Relaxed structures from a DFT study of MoF5 (C2/m)

They can include metastable forms and reference structures, such as a clean host or a free molecule. Learned potentials proposed many of the starting structures, and made any amorphous part.

A crystal (MoF5), relaxed in rev-vdW-DF2:
{"group": "C2/m", "cell": {"a": 9.551, "b": 14.287, "c": 5.156, "beta": 95.78}, "sites": [["F", "4i", 0.1342, 0, 0.453], ["F", "4i", 0.1662, 0.5, 0.91], ["F", "8j", 0.1055, 0.1846, 0.3132], ["F", "8j", 0.1155, 0.2928, 0.8792], ["F", "8j", 0.1261, 0.4079, 0.3602], ["F", "8j", 0.1269, 0.1007, 0.8708], ["Mo", "4g", 0, 0.2024, 0], ["Mo", "4i", 0.2418, 0.5, 0.2513]]}

A crystal (MoF5), relaxed in rev-vdW-DF2:
{"group": "C2/m", "cell": {"a": 9.625, "b": 14.337, "c": 5.183, "beta": 95.99}, "sites": [["F", "4i", 0.1347, 0, 0.457], ["F", "4i", 0.1681, 0.5, 0.9109], ["F", "8j", 0.1043, 0.1849, 0.3108], ["F", "8j", 0.1154, 0.2929, 0.8785], ["F", "8j", 0.1267, 0.1014, 0.8711], ["F", "8j", 0.128, 0.4075, 0.358], ["Mo", "4g", 0, 0.2034, 0], ["Mo", "4i", 0.2422, 0.5, 0.2499]]}
